Relaxed structures from a DFT study of PH3 adsorbed on bare β-Si3N4(0001)

They can include metastable forms and reference structures, such as a clean host or a free molecule. Learned potentials proposed many of the starting structures, and made any amorphous part.

A slab (H21N60PSi45), relaxed in r2SCAN+rVV10 with the first 60 atoms held:
127
Lattice="13.1581 0 0 -6.5791 11.3953 0 0 0 24" pbc="T T F"
H 10.907 0.976 5
H 6.859 1.361 5
H 1.971 1.461 5
H 4.328 4.775 5
H 0.28 5.159 5
H 8.55 5.26 5
H -2.251 8.573 5
H 6.859 8.957 5
H 1.971 9.058 5
H 4.546 1.866 5.36
H -0.657 2.727 5.36
H 9.268 3.005 5.359
H -2.033 5.664 5.36
H 5.922 6.525 5.36
H 2.689 6.803 5.359
H 4.546 9.463 5.36
H -0.657 10.323 5.36
H -3.89 10.602 5.359
N 8.772 0 6.197
Si 10.487 0.212 6.197
Si 7.731 1.379 6.197
Si 1.52 2.207 6.197
N -0.203 2.392 6.197
N 4.609 2.426 6.197
N 8.752 2.779 6.197
N 2.193 3.798 6.197
Si 3.908 4.011 6.197
Si 1.152 5.177 6.197
Si 8.099 6.006 6.197
N -1.97 6.225 6.197
N 6.376 6.191 6.197
N 2.173 6.577 6.197
N -4.386 7.597 6.197
Si -2.672 7.809 6.197
Si 7.731 8.975 6.197
Si 1.52 9.804 6.197
N -0.203 9.989 6.197
N 4.609 10.023 6.197
N -4.406 10.375 6.197
N 4.386 0 7.649
N 10.985 1.02 7.649
N 1.97 1.372 7.649
N 6.782 1.406 7.649
Si 5.059 1.591 7.649
Si -1.152 2.42 7.649
Si 9.251 3.586 7.649
N -2.193 3.799 7.649
N 4.406 4.818 7.649
N 0.203 5.205 7.649
N 8.549 5.171 7.649
Si -1.52 5.389 7.649
Si 5.427 6.218 7.649
Si 2.672 7.384 7.649
N 4.386 7.597 7.649
N -2.173 8.617 7.649
N 1.97 8.969 7.649
N 6.782 9.003 7.649
Si 5.059 9.188 7.649
Si -1.152 10.017 7.649
Si -3.908 11.183 7.649
N 8.77 -0.001 9.11
Si 10.5 0.195 9.074
Si 7.745 1.401 9.072
Si 1.485 2.198 9.126
N -0.232 2.358 9.106
N 4.66 2.408 9.12
N 8.732 2.817 9.108
N 2.206 3.789 9.115
Si 3.926 3.98 9.077
Si 1.176 5.189 9.068
Si 8.064 5.999 9.074
N -1.927 6.213 9.115
N 6.347 6.168 9.115
N 2.162 6.617 9.108
N -4.383 7.594 9.137
Si -2.647 7.775 9.073
Si 7.751 8.992 9.055
Si 1.493 9.806 9.072
N -0.235 9.949 9.117
N 4.654 10.019 9.111
N -4.409 10.4 9.111
N 10.89 1.045 10.534
N 4.342 4.826 10.548
N 0.242 5.12 10.527
N 8.6 5.216 10.537
N 2.034 9.047 10.542
N 6.812 8.95 10.527
N 6.821 1.31 10.55
N 1.987 1.414 10.593
Si -1.137 2.411 10.649
Si 9.268 3.591 10.624
N 10.967 3.788 10.567
Si -1.475 5.345 10.624
Si 5.396 6.211 10.631
Si 2.657 7.404 10.636
N 4.381 7.603 10.594
N -2.25 8.612 10.562
Si 5.056 9.187 10.632
Si -1.156 9.991 10.642
Si -3.896 11.257 10.556
N -2.191 11.383 10.636
Si 5.091 1.59 10.652
Si 10.483 0.005 11.802
Si 7.965 1.467 11.795
Si 3.835 3.768 11.79
Si 1.391 5.234 11.773
Si 7.931 6.084 11.811
Si -2.657 7.517 11.787
Si 7.917 8.889 11.764
Si 1.351 9.96 11.795
N -0.249 2.332 12.028
N 4.676 2.423 12.04
N 8.752 2.839 12.039
N 6.356 6.261 12.028
N 2.141 6.632 12.024
N -0.232 9.96 12.045
N 4.668 10.011 12.041
N -4.409 10.298 11.958
Si 1.374 2.16 12.12
N -1.909 6.138 12.051
N 2.19 3.805 12.229
N 8.791 0.006 12.261
N -4.344 7.53 12.284
H -3.815 10.461 12.77
P 2.204 1.141 13.976
H 0.901 0.887 14.482
H 2.356 2.36 14.68

A slab (H21N60PSi45), relaxed in r2SCAN+rVV10 with the first 60 atoms held:
127
Lattice="13.1581 0 0 -6.5791 11.3953 0 0 0 24" pbc="T T F"
H 10.907 0.976 5
H 6.859 1.361 5
H 1.971 1.461 5
H 4.328 4.775 5
H 0.28 5.159 5
H 8.55 5.26 5
H -2.251 8.573 5
H 6.859 8.957 5
H 1.971 9.058 5
H 4.546 1.866 5.36
H -0.657 2.727 5.36
H 9.268 3.005 5.359
H -2.033 5.664 5.36
H 5.922 6.525 5.36
H 2.689 6.803 5.359
H 4.546 9.463 5.36
H -0.657 10.323 5.36
H -3.89 10.602 5.359
N 8.772 0 6.197
Si 10.487 0.212 6.197
Si 7.731 1.379 6.197
Si 1.52 2.207 6.197
N -0.203 2.392 6.197
N 4.609 2.426 6.197
N 8.752 2.779 6.197
N 2.193 3.798 6.197
Si 3.908 4.011 6.197
Si 1.152 5.177 6.197
Si 8.099 6.006 6.197
N -1.97 6.225 6.197
N 6.376 6.191 6.197
N 2.173 6.577 6.197
N -4.386 7.597 6.197
Si -2.672 7.809 6.197
Si 7.731 8.975 6.197
Si 1.52 9.804 6.197
N -0.203 9.989 6.197
N 4.609 10.023 6.197
N -4.406 10.375 6.197
N 4.386 0 7.649
N 10.985 1.02 7.649
N 1.97 1.372 7.649
N 6.782 1.406 7.649
Si 5.059 1.591 7.649
Si -1.152 2.42 7.649
Si 9.251 3.586 7.649
N -2.193 3.799 7.649
N 4.406 4.818 7.649
N 0.203 5.205 7.649
N 8.549 5.171 7.649
Si -1.52 5.389 7.649
Si 5.427 6.218 7.649
Si 2.672 7.384 7.649
N 4.386 7.597 7.649
N -2.173 8.617 7.649
N 1.97 8.969 7.649
N 6.782 9.003 7.649
Si 5.059 9.188 7.649
Si -1.152 10.017 7.649
Si -3.908 11.183 7.649
Si 10.494 0.187 9.07
Si 7.743 1.41 9.097
Si 1.483 2.207 9.071
N -0.235 2.359 9.115
N 4.636 2.419 9.107
N 8.739 2.821 9.113
N 2.188 3.799 9.12
Si 3.914 3.987 9.065
Si 1.164 5.207 9.073
Si 8.072 6.003 9.075
N -1.922 6.217 9.115
N 6.346 6.156 9.115
N 2.16 6.619 9.115
N -4.384 7.598 9.118
Si -2.654 7.782 9.073
Si 7.746 9 9.073
Si 1.487 9.807 9.07
N -0.238 9.952 9.118
N 4.654 10.015 9.112
N -4.423 10.421 9.116
N 2.188 11.392 9.115
N 10.896 1.035 10.536
N 6.803 1.338 10.547
N 2.019 1.443 10.55
N 4.316 4.83 10.538
N 0.234 5.127 10.546
N 8.61 5.239 10.541
N 6.817 8.921 10.547
N 2.01 9.032 10.543
N 4.379 0.001 10.607
Si 5.087 1.577 10.602
Si -1.187 2.405 10.634
N 10.958 3.797 10.593
Si -1.505 5.369 10.637
Si 5.406 6.208 10.635
Si 2.672 7.414 10.636
N 4.388 7.6 10.594
N -2.258 8.627 10.552
Si 5.08 9.185 10.638
Si -1.172 10.005 10.639
Si -3.916 11.207 10.638
Si 9.237 3.586 10.653
Si 1.314 2.36 11.788
Si 3.853 3.78 11.774
Si 1.37 5.269 11.792
Si 7.909 6.136 11.791
Si -2.713 7.559 11.789
Si -5.201 9.056 11.792
Si 1.348 9.979 11.783
Si 3.843 11.376 11.775
Si 7.79 1.501 11.964
N -0.262 2.381 12.044
N 4.643 2.405 12.024
N 8.697 2.843 12.038
N -1.927 6.191 12.045
N 6.328 6.156 12.043
N 2.193 6.617 12.042
N -0.239 9.985 12.047
N 4.646 10.012 12.031
N -4.396 10.417 12.047
N 8.77 0.01 12.243
N 2.185 3.796 12.26
N 8.767 7.586 12.26
H 5.174 0.5 13.692
P 6.336 1.264 13.766
H 5.999 2.463 14.403
H 7.069 0.606 14.779
